Relaxed point defects in Bi2O3 (Pccn)

Each is one defect in a periodic cell, named by the atoms that it adds and removes. Nearby atoms may have rearranged, and its site needn't be the most stable one. Unless it was free, the lattice is the bulk crystal's, which may come from another functional.

One O vacancy (Bi32O47), relaxed in r2SCAN:
79
Lattice="0 0 11.2038 -10.2353 0 -16.8057 0 -12.689 0" pbc="T T T"
Bi -10.012 -11.101 -15.831
O -9.59 -7.11 -14.964
O -9.041 -9.59 -14.06
Bi -10.017 -7.966 -12.98
Bi -7.998 -11.153 -12.91
O -8.303 -7.045 -12.181
O -9.005 -9.41 -11.285
Bi -9.935 -11.233 -10.388
O -7.01 -5.623 -10.299
Bi -7.846 -7.95 -10.222
Bi -7.406 -1.637 -9.468
O -8.252 -11.988 -9.379
O -9.52 -7.06 -9.323
O -8.822 -9.496 -8.486
O -6.341 -3.2 -8.38
O -5.717 -5.645 -7.503
O -6.999 -0.775 -7.516
Bi -7.842 -11.113 -7.425
Bi -9.947 -8.003 -7.412
Bi -4.898 -7.971 -7.424
Bi -7.427 -4.786 -6.653
O -9.544 -11.985 -6.572
O -4.466 -11.995 -6.551
Bi -5.31 -1.644 -6.645
O -8.276 -7.101 -6.522
O -8.88 -9.559 -5.672
O -3.85 -9.554 -5.692
O -6.371 -3.212 -5.573
O -7.009 -5.647 -4.696
O -5.767 -0.75 -4.701
Bi -4.909 -11.138 -4.594
Bi -7.868 -7.963 -4.574
O -3.181 -11.994 -3.782
O -4.451 -7.118 -3.759
Bi -5.306 -4.779 -3.845
Bi -7.456 -1.627 -3.831
O -8.397 -12.045 -3.687
O -3.795 -9.546 -2.9
O -6.36 -3.203 -2.777
O -1.847 -0.739 -1.968
O -5.748 -5.658 -1.907
O -7.017 -0.782 -1.879
Bi -2.695 -11.127 -1.849
Bi -4.88 -7.995 -1.807
Bi -7.438 -4.772 -1.051
Bi -2.327 -4.759 -1.069
Bi -5.287 -1.64 -1.071
O -4.37 -12.022 -0.962
O -3.183 -7.095 -0.961
O -3.782 -9.549 -0.104
O -6.318 -3.218 0.025
O -1.261 -3.191 0.001
O -0.665 -0.723 0.836
Bi -4.87 -11.124 0.944
O -1.92 -5.621 0.896
O -5.705 -0.765 0.882
Bi -2.743 -7.965 0.977
Bi -5.291 -4.766 1.736
Bi -0.196 -4.791 1.73
Bi -2.344 -1.586 1.719
O -4.453 -7.109 1.835
O -3.186 -11.991 1.856
O -3.834 -9.551 2.711
O -1.205 -3.142 2.796
O -0.657 -5.633 3.671
O -1.849 -0.733 3.664
Bi -2.785 -11.096 3.802
Bi -0.24 -1.808 4.456
O -3.178 -7.127 4.644
Bi -2.381 -4.876 4.559
O -1.277 -3.247 5.574
O -0.579 -0.805 6.408
O -1.883 -5.676 6.492
Bi -2.763 -8.033 6.613
Bi -2.296 -1.62 7.311
Bi -0.179 -4.804 7.358
O -1.262 -3.204 8.394
O -0.623 -5.642 9.304
Bi -0.176 -1.624 10.133
